Relaxed structures from a DFT study of these cases:
- bulk wurtzite Al0.67Sc0.33N; ordered alloy with zigzag chains of the rarer cation, stress-free
- bulk fcc Al; stress-free
- a shorted capacitor of wurtzite Al0.67Sc0.33N (0001) between Al(111) electrodes; 8 cation planes thick, ordered alloy with zigzag chains of the rarer cation, fcc Al strained to fit the film, abrupt single-domain model

They can include metastable forms, forms that only their symmetry keeps from distorting, and reference structures, such as a clean host or a free molecule. Many lattices were held, and may come from another functional. Learned potentials proposed many of the starting structures, and made any amorphous part.

A periodic stack of film and electrode (36 Al, 1 H, 24 N and 8 Sc atoms), relaxed in r2SCAN+rVV10 with its third lattice vector free:
69
Lattice="5.6364 0 0 -2.8182 4.9051 0 0.6637 2.4241 32.4207" pbc="T T T"
Al 0.053 3.205 -0.003
N 2.936 1.779 1.85
N 0.121 3.103 1.856
N 2.696 4.893 1.915
Sc -0.867 4.893 2.299
Al 4.723 1.646 2.415
Al 1.906 3.235 2.418
N 4.655 1.753 4.3
N 1.838 3.128 4.303
N -0.767 4.893 4.477
Sc 2.797 4.894 4.842
Al 2.869 1.665 4.883
Al 0.05 3.215 4.883
N 2.945 1.765 6.772
N 0.126 3.114 6.771
N 2.719 4.893 6.996
Sc -0.827 4.893 7.306
Al 4.722 1.673 7.377
Al 1.904 3.207 7.374
N 1.825 3.108 9.25
N 4.643 1.771 9.256
N -0.758 4.892 9.485
Sc 2.776 4.89 9.773
Al 2.869 1.681 9.865
Al 0.057 3.2 9.864
N 2.952 1.791 11.74
N 0.144 3.092 11.738
N 2.698 4.89 11.958
Sc -0.819 4.89 12.191
Al 4.719 1.678 12.35
Al 1.902 3.204 12.376
N 4.645 1.789 14.228
N 1.828 3.098 14.28
N -0.719 4.892 14.312
Sc 2.842 4.915 14.651
Al 2.877 1.625 14.826
Al 0.024 3.239 14.833
N 2.925 1.717 16.727
N 0.071 3.141 16.745
N 2.74 4.911 16.766
Al 1.916 3.254 17.089
Al 4.724 1.616 17.299
Sc -0.891 4.896 17.454
H 1.894 3.228 18.707
Al 0.659 5.691 20.137
Al 4.852 3.246 20.207
Al 3.465 5.698 20.23
Al 2.055 3.228 20.32
Al 3.501 2.394 22.544
Al -0.743 4.859 22.53
Al 2.074 4.89 22.542
Al 0.658 2.424 22.619
Al 3.5 4.032 24.815
Al 0.686 4.057 24.946
Al -0.713 6.488 24.922
Al 2.071 6.464 24.92
Al 2.169 3.207 27.158
Al 4.896 3.247 27.175
Al 3.487 5.597 27.183
Al 0.686 5.657 27.577
Al 0.725 2.386 29.159
Al -0.644 4.549 29.87
Al 2.265 5.047 29.857
Al 3.155 2.444 30.029
N 2.44 5.466 31.732
N -0.368 4.27 31.75
N 2.818 2.407 31.988
Sc 6.281 2.413 32.099
Al 3.531 4.102 32.409

A periodic stack of film and electrode (36 Al, 1 H, 24 N and 8 Sc atoms), relaxed in r2SCAN+rVV10 with its third lattice vector free:
69
Lattice="5.6364 0 0 -2.8182 4.9051 0 -1.1311 -0.002 32.4514" pbc="T T T"
Al 2.865 1.772 0.064
Al 0.048 3.294 0.068
N 2.928 1.871 1.921
N 0.109 3.197 1.923
N 5.503 0.082 1.968
Sc 1.936 0.082 2.372
Al -0.922 1.737 2.486
Al 1.897 3.331 2.485
N -0.99 1.846 4.369
N 1.829 3.223 4.369
N 2.04 0.082 4.546
Sc -0.033 0.082 4.921
Al 2.859 1.761 4.956
Al 0.041 3.309 4.957
N 2.935 1.864 6.843
N 0.117 3.208 6.843
N -0.113 0.083 7.068
Sc 1.98 0.083 7.376
Al -0.926 1.77 7.455
Al 1.893 3.302 7.454
N -1.007 1.867 9.333
N 1.812 3.204 9.332
N 2.048 0.083 9.54
Sc -0.049 0.083 9.85
Al 2.854 1.769 9.941
Al 0.038 3.301 9.941
N 2.933 1.874 11.815
N 0.117 3.197 11.816
N -0.129 0.083 12.028
Sc 1.978 0.083 12.309
Al -0.935 1.773 12.43
Al 1.885 3.299 12.435
N -1.015 1.88 14.31
N 1.806 3.19 14.319
N 2.067 0.083 14.452
Sc -0.026 0.087 14.752
Al 2.849 1.747 14.918
Al 0.025 3.319 14.913
N 2.908 1.848 16.821
N 0.083 3.215 16.81
N -0.136 0.09 16.866
Al 1.889 3.347 17.342
Sc 1.908 0.074 17.425
Al -0.93 1.729 17.374
Al -1.076 3.233 20.031
Al 0.367 0.812 20.092
Al 3.215 0.771 20.105
Al 1.783 3.249 20.082
Al 3.212 2.446 22.384
Al 0.378 2.465 22.402
Al 1.791 4.896 22.432
Al -1.03 4.889 22.458
Al 1.78 1.643 24.711
Al -1.039 1.634 24.823
Al -2.46 4.079 24.83
Al 0.389 4.072 24.814
Al 0.422 0.798 27.091
Al 3.137 0.865 27.102
Al -1.058 3.244 27.23
Al 1.733 3.23 27.178
Al -1.047 0.095 29.141
H 1.674 1.667 29.861
Al -2.272 2.248 29.949
Al 0.398 2.954 29.956
Al -1.54 4.886 30.163
N -2.174 1.933 31.835
N 0.648 3.129 31.841
N 1.012 0.082 32.085
Sc -1.162 0.081 32.176
